Relaxed structures from a DFT study of C at the coincidence interface of Rh(111) with N-terminated WC-type TaN(0001)

They can include metastable forms and reference structures, such as a clean host or a free molecule. Learned potentials proposed many of the starting structures, and made any amorphous part.

A slab (CN52Rh96Ta39), relaxed in r2SCAN with the first 42 atoms held:
188
Lattice="10.7495 0 0 -5.3747 9.3093 0 0 0 33.78" pbc="T T F"
Ta 4.554 0.231 13.391
Ta 7.436 0.96 13.391
Ta -0.397 1.681 13.361
Ta 2.486 2.393 13.37
Ta 5.363 3.092 13.391
Ta 8.27 3.801 13.37
Ta 0.41 4.53 13.402
Ta 3.281 5.257 13.361
Ta 6.184 5.95 13.358
Ta -1.655 6.654 13.361
Ta 1.222 7.397 13.37
Ta 4.126 8.129 13.358
Ta -3.707 8.822 13.358
N 9.144 0.483 14.499
N 1.273 1.152 14.492
N 4.922 4.809 14.499
N -2.947 5.472 14.492
N 2.904 6.967 14.492
N 5.784 7.633 14.461
N -2.088 8.299 14.499
N 4.104 1.91 14.599
N 7.043 2.641 14.599
N -0.821 3.291 14.59
N 2.099 4.084 14.59
N -0.048 6.216 14.59
N 0.832 9.04 14.599
Rh 7.085 0.591 16.331
Rh 4.41 0.719 16.331
Rh 3.083 2.949 16.259
Rh 5.859 2.972 16.331
Rh 8.452 3.007 16.259
Rh 0.443 7.636 16.259
Rh 9.723 0.604 16.385
Rh 1.655 0.696 16.383
Rh 0.285 2.982 16.377
Rh 1.813 5.197 16.377
Rh 4.528 5.25 16.385
Rh -0.869 5.412 16.377
Rh 7.215 5.369 16.383
Rh 3.107 7.526 16.383
Rh 5.784 7.633 16.429
Rh -2.273 7.738 16.385
C 4.675 4.859 5.013
N 4.987 4.752 6.171
N 9.078 0.502 6.494
N 1.213 1.169 6.494
N 4.119 1.921 6.506
N 7.028 2.662 6.5
N -0.807 3.334 6.498
N 2.081 4.024 6.497
N -2.916 5.466 6.495
N -0.031 6.206 6.529
N 2.901 6.925 6.495
N 5.747 7.625 6.49
N -2.058 8.366 6.527
N 0.827 9.047 6.532
Ta 4.567 0.263 7.539
Ta 7.397 0.968 7.529
Ta -0.421 1.668 7.497
Ta 2.469 2.371 7.468
Ta 8.275 3.819 7.465
Ta 0.44 4.556 7.53
Ta -1.701 6.684 7.531
Ta 1.249 7.357 7.534
Ta 4.12 8.122 7.459
Ta -3.721 8.79 7.52
Ta 5.381 3.039 7.59
Ta 3.245 5.261 7.576
Ta 6.232 6.01 7.58
N 4.957 4.767 9.012
N 9.091 0.474 9.083
N 1.243 1.194 9.083
N 4.163 1.89 9.113
N 7.005 2.593 9.11
N -0.831 3.339 9.09
N 2.05 4.082 9.106
N -2.9 5.514 9.101
N 0 6.196 9.116
N 2.861 6.899 9.101
N 5.816 7.632 9.098
N -2.069 8.348 9.111
N 0.824 9.071 9.117
Ta 4.546 0.231 10.494
Ta 7.441 0.946 10.489
Ta -0.413 1.668 10.468
Ta 2.483 2.388 10.47
Ta 5.372 3.097 10.485
Ta 8.261 3.811 10.469
Ta 0.405 4.529 10.493
Ta 3.301 5.248 10.474
Ta 6.195 5.96 10.469
Ta -1.655 6.676 10.483
Ta 1.231 7.397 10.487
Ta 4.131 8.11 10.458
Ta -3.719 8.833 10.473
N 9.095 0.477 11.88
N 1.254 1.201 11.873
N 4.135 1.911 11.909
N 7.027 2.615 11.908
N -0.826 3.332 11.896
N 2.062 4.06 11.897
N 4.951 4.764 11.886
N -2.903 5.464 11.875
N -0.008 6.192 11.904
N 2.879 6.929 11.875
N 5.782 7.634 11.864
N -2.066 8.347 11.888
N 0.819 9.07 11.914
Rh 1.729 2.211 18.543
Rh 4.438 2.217 18.527
Rh 7.142 2.199 18.527
Rh -2.257 4.549 18.543
Rh 1.76 6.832 18.543
Rh 0.4 9.175 18.527
Rh -0.958 2.197 18.552
Rh 0.411 4.53 18.564
Rh 3.116 4.512 18.553
Rh 5.816 4.528 18.558
Rh 4.453 6.843 18.572
Rh -3.614 6.875 18.572
Rh -0.927 6.882 18.553
Rh -4.983 9.183 18.572
Rh -2.29 9.214 18.558
Rh 3.08 9.16 18.558
Rh 0.405 1.431 20.742
Rh 3.101 1.427 20.74
Rh 5.785 1.427 20.732
Rh 8.466 1.434 20.734
Rh 1.752 3.749 20.735
Rh 4.44 3.746 20.734
Rh -0.937 3.76 20.735
Rh 7.127 3.752 20.74
Rh -2.271 6.085 20.742
Rh 0.418 6.083 20.735
Rh 3.098 6.076 20.742
Rh -0.924 8.412 20.734
Rh 1.754 8.413 20.74
Rh 5.788 6.077 20.753
Rh -3.617 8.414 20.753
Rh 4.436 8.411 20.753
Rh 1.755 0.656 22.947
Rh 4.442 0.654 22.944
Rh 7.129 0.65 22.944
Rh 9.819 0.653 22.945
Rh 3.1 2.983 22.945
Rh 5.789 2.98 22.944
Rh 8.477 2.977 22.945
Rh 4.442 5.308 22.945
Rh 7.133 5.306 22.947
Rh -2.276 7.633 22.945
Rh 0.409 7.633 22.945
Rh 3.097 7.632 22.946
Rh 5.787 7.634 22.949
Rh 0.413 2.982 22.951
Rh -0.93 5.305 22.951
Rh 1.753 5.306 22.951
Rh -0.934 2.203 25.126
Rh 1.756 2.206 25.127
Rh 4.443 2.205 25.125
Rh 7.129 2.202 25.125
Rh -2.277 4.528 25.126
Rh 0.41 4.531 25.128
Rh 3.099 4.532 25.126
Rh 5.785 4.529 25.124
Rh -3.62 6.857 25.125
Rh -0.934 6.859 25.126
Rh 1.751 6.86 25.126
Rh 4.44 6.858 25.125
Rh -4.964 9.188 25.126
Rh -2.276 9.187 25.125
Rh 0.408 9.187 25.125
Rh 3.096 9.187 25.124
Rh 0.414 1.428 27.279
Rh 3.101 1.429 27.278
Rh 5.789 1.428 27.278
Rh 8.476 1.429 27.278
Rh -0.93 3.757 27.28
Rh 1.757 3.756 27.28
Rh 4.444 3.755 27.278
Rh 7.133 3.756 27.278
Rh -2.273 6.083 27.279
Rh 0.415 6.082 27.28
Rh 3.102 6.083 27.279
Rh 5.789 6.084 27.277
Rh -3.617 8.409 27.277
Rh -0.929 8.409 27.278
Rh 1.758 8.409 27.278
Rh 4.446 8.41 27.277

A slab (CN52Rh96Ta39), relaxed in r2SCAN with the first 42 atoms held:
188
Lattice="10.7495 0 0 -5.3747 9.3093 0 0 0 33.78" pbc="T T F"
Ta 4.554 0.231 13.391
Ta 7.436 0.96 13.391
Ta -0.397 1.681 13.361
Ta 2.486 2.393 13.37
Ta 5.363 3.092 13.391
Ta 8.27 3.801 13.37
Ta 0.41 4.53 13.402
Ta 3.281 5.257 13.361
Ta 6.184 5.95 13.358
Ta -1.655 6.654 13.361
Ta 1.222 7.397 13.37
Ta 4.126 8.129 13.358
Ta -3.707 8.822 13.358
N 9.144 0.483 14.499
N 1.273 1.152 14.492
N 4.922 4.809 14.499
N -2.947 5.472 14.492
N 2.904 6.967 14.492
N 5.784 7.633 14.461
N -2.088 8.299 14.499
N 4.104 1.91 14.599
N 7.043 2.641 14.599
N -0.821 3.291 14.59
N 2.099 4.084 14.59
N -0.048 6.216 14.59
N 0.832 9.04 14.599
Rh 7.085 0.591 16.331
Rh 4.41 0.719 16.331
Rh 3.083 2.949 16.259
Rh 5.859 2.972 16.331
Rh 8.452 3.007 16.259
Rh 0.443 7.636 16.259
Rh 9.723 0.604 16.385
Rh 1.655 0.696 16.383
Rh 0.285 2.982 16.377
Rh 1.813 5.197 16.377
Rh 4.528 5.25 16.385
Rh -0.869 5.412 16.377
Rh 7.215 5.369 16.383
Rh 3.107 7.526 16.383
Rh 5.784 7.633 16.429
Rh -2.273 7.738 16.385
C -0.419 7.875 6.073
N -0.083 6.548 6.303
N -1.736 8.248 6.302
N 0.563 8.829 6.303
N 9.054 0.447 6.494
N 1.278 1.169 6.495
N 4.108 1.918 6.522
N 6.97 2.573 6.482
N -0.835 3.385 6.5
N 2.046 4.125 6.48
N 4.955 4.771 6.483
N -2.898 5.46 6.515
N 2.909 6.934 6.516
N 5.855 7.616 6.468
Ta -0.419 1.67 7.51
Ta 2.41 2.421 7.498
Ta 5.374 3.102 7.496
Ta 8.263 3.741 7.5
Ta 3.3 5.242 7.495
Ta 6.194 5.967 7.488
Ta 4.199 8.147 7.483
Ta -3.703 8.834 7.546
Ta 4.505 0.362 7.61
Ta 7.438 0.935 7.557
Ta 0.395 4.543 7.558
Ta -1.747 6.58 7.605
Ta 1.365 7.368 7.607
N 9.089 0.494 9.094
N 1.229 1.183 9.092
N 4.139 1.911 9.125
N 7.05 2.605 9.092
N -0.815 3.333 9.1
N 2.036 4.039 9.091
N 4.955 4.766 9.085
N -2.906 5.481 9.116
N -0.004 6.186 9.069
N 2.89 6.909 9.118
N 5.784 7.665 9.076
N -2.08 8.356 9.064
N 0.835 9.075 9.069
Ta 4.547 0.234 10.489
Ta 7.441 0.949 10.482
Ta -0.413 1.668 10.475
Ta 2.478 2.383 10.478
Ta 5.374 3.098 10.482
Ta 8.268 3.81 10.479
Ta 0.407 4.528 10.488
Ta 3.3 5.246 10.473
Ta 6.194 5.961 10.466
Ta -1.658 6.676 10.48
Ta 1.232 7.395 10.484
Ta 4.128 8.117 10.465
Ta -3.722 8.831 10.466
N 9.089 0.478 11.883
N 1.257 1.194 11.876
N 4.138 1.911 11.908
N 7.026 2.613 11.907
N -0.822 3.337 11.899
N 2.059 4.062 11.896
N 4.952 4.764 11.878
N -2.904 5.467 11.875
N -0.01 6.196 11.9
N 2.877 6.927 11.875
N 5.785 7.635 11.862
N -2.063 8.348 11.884
N 0.817 9.067 11.91
Rh 1.729 2.214 18.543
Rh 4.439 2.221 18.527
Rh 7.143 2.203 18.527
Rh -2.257 4.552 18.544
Rh 1.76 6.836 18.543
Rh 0.4 9.179 18.527
Rh -0.958 2.201 18.552
Rh 0.411 4.534 18.564
Rh 3.116 4.516 18.553
Rh 5.817 4.532 18.558
Rh 4.453 6.846 18.572
Rh -3.614 6.879 18.572
Rh -0.926 6.886 18.553
Rh -4.983 9.186 18.571
Rh -2.29 9.217 18.558
Rh 3.08 9.163 18.558
Rh 0.406 1.437 20.742
Rh 3.101 1.433 20.74
Rh 5.786 1.434 20.732
Rh 8.467 1.44 20.734
Rh -0.936 3.766 20.735
Rh 1.752 3.755 20.735
Rh 4.441 3.752 20.734
Rh 7.128 3.758 20.74
Rh -2.271 6.092 20.742
Rh 0.418 6.089 20.735
Rh 3.099 6.082 20.742
Rh -0.924 8.419 20.734
Rh 1.754 8.419 20.74
Rh 5.789 6.083 20.753
Rh -3.616 8.421 20.753
Rh 4.437 8.417 20.753
Rh 1.755 0.664 22.947
Rh 4.442 0.662 22.943
Rh 7.129 0.659 22.943
Rh 9.819 0.661 22.945
Rh 3.101 2.991 22.944
Rh 5.789 2.988 22.943
Rh 8.477 2.986 22.945
Rh 4.443 5.316 22.945
Rh 7.134 5.314 22.947
Rh -2.275 7.641 22.945
Rh 0.409 7.641 22.944
Rh 3.097 7.641 22.946
Rh 5.787 7.643 22.948
Rh 0.414 2.99 22.951
Rh -0.93 5.313 22.951
Rh 1.754 5.315 22.951
Rh -0.933 2.213 25.126
Rh 1.757 2.215 25.126
Rh 4.443 2.215 25.124
Rh 7.129 2.212 25.125
Rh -2.277 4.538 25.126
Rh 0.411 4.541 25.128
Rh 3.099 4.541 25.126
Rh 5.786 4.539 25.124
Rh -3.619 6.867 25.125
Rh -0.934 6.869 25.126
Rh 1.752 6.87 25.126
Rh 4.44 6.868 25.125
Rh -4.963 9.197 25.125
Rh -2.275 9.197 25.124
Rh 0.409 9.196 25.125
Rh 3.097 9.196 25.124
Rh 0.414 1.438 27.278
Rh 3.101 1.439 27.278
Rh 5.79 1.438 27.278
Rh 8.477 1.439 27.277
Rh -0.929 3.767 27.28
Rh 1.757 3.766 27.28
Rh 4.445 3.765 27.277
Rh 7.134 3.766 27.278
Rh -2.273 6.093 27.278
Rh 0.416 6.092 27.28
Rh 3.103 6.093 27.278
Rh 5.79 6.094 27.276
Rh -3.617 8.42 27.276
Rh -0.928 8.42 27.277
Rh 1.759 8.419 27.278
Rh 4.447 8.42 27.276

A slab (CN52Rh96Ta39), relaxed in r2SCAN with the first 42 atoms held:
188
Lattice="10.7495 0 0 -5.3747 9.3093 0 0 0 33.78" pbc="T T F"
Ta 4.554 0.231 13.391
Ta 7.436 0.96 13.391
Ta -0.397 1.681 13.361
Ta 2.486 2.393 13.37
Ta 5.363 3.092 13.391
Ta 8.27 3.801 13.37
Ta 0.41 4.53 13.402
Ta 3.281 5.257 13.361
Ta 6.184 5.95 13.358
Ta -1.655 6.654 13.361
Ta 1.222 7.397 13.37
Ta 4.126 8.129 13.358
Ta -3.707 8.822 13.358
N 9.144 0.483 14.499
N 1.273 1.152 14.492
N 4.922 4.809 14.499
N -2.947 5.472 14.492
N 2.904 6.967 14.492
N 5.784 7.633 14.461
N -2.088 8.299 14.499
N 4.104 1.91 14.599
N 7.043 2.641 14.599
N -0.821 3.291 14.59
N 2.099 4.084 14.59
N -0.048 6.216 14.59
N 0.832 9.04 14.599
Rh 7.085 0.591 16.331
Rh 4.41 0.719 16.331
Rh 3.083 2.949 16.259
Rh 5.859 2.972 16.331
Rh 8.452 3.007 16.259
Rh 0.443 7.636 16.259
Rh 9.723 0.604 16.385
Rh 1.655 0.696 16.383
Rh 0.285 2.982 16.377
Rh 1.813 5.197 16.377
Rh 4.528 5.25 16.385
Rh -0.869 5.412 16.377
Rh 7.215 5.369 16.383
Rh 3.107 7.526 16.383
Rh 5.784 7.633 16.429
Rh -2.273 7.738 16.385
C 7.375 4.045 5.772
N 7.11 2.862 6.114
N -2.988 5.199 6.098
N 9.14 0.494 6.488
N 1.281 1.188 6.478
N 4.163 1.87 6.493
N -0.777 3.323 6.539
N 2.086 4.034 6.495
N 5.038 4.724 6.499
N 0.008 6.158 6.478
N 2.845 6.859 6.527
N 5.794 7.632 6.49
N -2.092 8.299 6.465
N 0.841 9.118 6.493
Ta -3.719 8.807 7.447
Ta 4.561 0.183 7.476
Ta -0.403 1.631 7.481
Ta 2.525 2.394 7.511
Ta 0.449 4.551 7.454
Ta 3.393 5.224 7.54
Ta -1.61 6.684 7.536
Ta 1.229 7.441 7.544
Ta 4.08 8.075 7.526
Ta 7.476 0.922 7.555
Ta 5.32 3.074 7.568
Ta 6.145 6.001 7.556
Ta 8.382 3.777 7.696
N -2.899 5.483 9.04
N 9.072 0.461 9.1
N 1.232 1.18 9.072
N 4.122 1.931 9.105
N 7.02 2.622 9.051
N -0.853 3.337 9.136
N 2.069 4.055 9.097
N 4.935 4.774 9.115
N -0.002 6.229 9.095
N 2.896 6.931 9.119
N 5.763 7.612 9.095
N -2.038 8.333 9.081
N 0.846 9.067 9.108
Ta 4.546 0.238 10.473
Ta 7.435 0.951 10.48
Ta -0.413 1.663 10.473
Ta 2.473 2.382 10.476
Ta 5.369 3.098 10.487
Ta 8.261 3.813 10.499
Ta 0.412 4.532 10.481
Ta 3.296 5.251 10.483
Ta 6.198 5.959 10.471
Ta -1.656 6.677 10.466
Ta 1.237 7.398 10.485
Ta 4.129 8.114 10.477
Ta -3.719 8.821 10.451
N 9.09 0.484 11.884
N 1.254 1.188 11.87
N 4.133 1.908 11.907
N 7.023 2.614 11.915
N -0.816 3.334 11.9
N 2.056 4.058 11.898
N 4.954 4.763 11.886
N -2.901 5.471 11.881
N -0.012 6.191 11.896
N 2.876 6.931 11.884
N 5.791 7.635 11.864
N -2.064 8.347 11.875
N 0.814 9.072 11.908
Rh 1.728 2.204 18.544
Rh 4.438 2.21 18.528
Rh 7.142 2.192 18.527
Rh -2.258 4.542 18.543
Rh 1.76 6.825 18.543
Rh 0.399 9.168 18.526
Rh -0.959 2.191 18.552
Rh 0.41 4.523 18.564
Rh 3.115 4.505 18.552
Rh 5.815 4.521 18.558
Rh 4.452 6.836 18.571
Rh -3.615 6.869 18.572
Rh -0.928 6.875 18.554
Rh -4.984 9.177 18.572
Rh -2.291 9.207 18.559
Rh 3.079 9.153 18.558
Rh 0.404 1.42 20.743
Rh 3.099 1.416 20.741
Rh 5.784 1.416 20.732
Rh 8.465 1.422 20.734
Rh -0.938 3.749 20.735
Rh 1.751 3.737 20.735
Rh 4.439 3.735 20.733
Rh 7.125 3.741 20.74
Rh -2.273 6.074 20.742
Rh 0.416 6.071 20.735
Rh 3.097 6.065 20.742
Rh -0.926 8.401 20.734
Rh 1.752 8.401 20.74
Rh 5.787 6.065 20.753
Rh -3.618 8.403 20.754
Rh 4.435 8.399 20.753
Rh 1.753 0.64 22.947
Rh 4.44 0.639 22.944
Rh 7.127 0.635 22.944
Rh 9.817 0.637 22.945
Rh 3.098 2.968 22.945
Rh 5.787 2.964 22.944
Rh 8.475 2.962 22.945
Rh 4.44 5.293 22.945
Rh 7.132 5.29 22.947
Rh -2.278 7.618 22.945
Rh 0.407 7.618 22.945
Rh 3.095 7.617 22.946
Rh 5.785 7.619 22.949
Rh 0.411 2.966 22.951
Rh -0.932 5.29 22.951
Rh 1.751 5.291 22.951
Rh -0.936 2.185 25.126
Rh 1.754 2.188 25.127
Rh 4.441 2.187 25.125
Rh 7.127 2.184 25.125
Rh -2.279 4.511 25.126
Rh 0.408 4.514 25.128
Rh 3.097 4.514 25.126
Rh 5.783 4.512 25.124
Rh -3.622 6.839 25.125
Rh -0.936 6.842 25.126
Rh 1.75 6.843 25.126
Rh 4.438 6.841 25.125
Rh -4.966 9.17 25.126
Rh -2.278 9.169 25.125
Rh 0.406 9.169 25.125
Rh 3.094 9.169 25.124
Rh 0.412 1.409 27.279
Rh 3.099 1.41 27.278
Rh 5.787 1.409 27.278
Rh 8.474 1.41 27.278
Rh -0.931 3.738 27.28
Rh 1.755 3.737 27.28
Rh 4.442 3.737 27.278
Rh 7.132 3.737 27.278
Rh -2.275 6.065 27.279
Rh 0.413 6.064 27.28
Rh 3.1 6.064 27.279
Rh 5.787 6.065 27.277
Rh -3.619 8.391 27.277
Rh -0.931 8.391 27.278
Rh 1.756 8.39 27.278
Rh 4.444 8.391 27.277
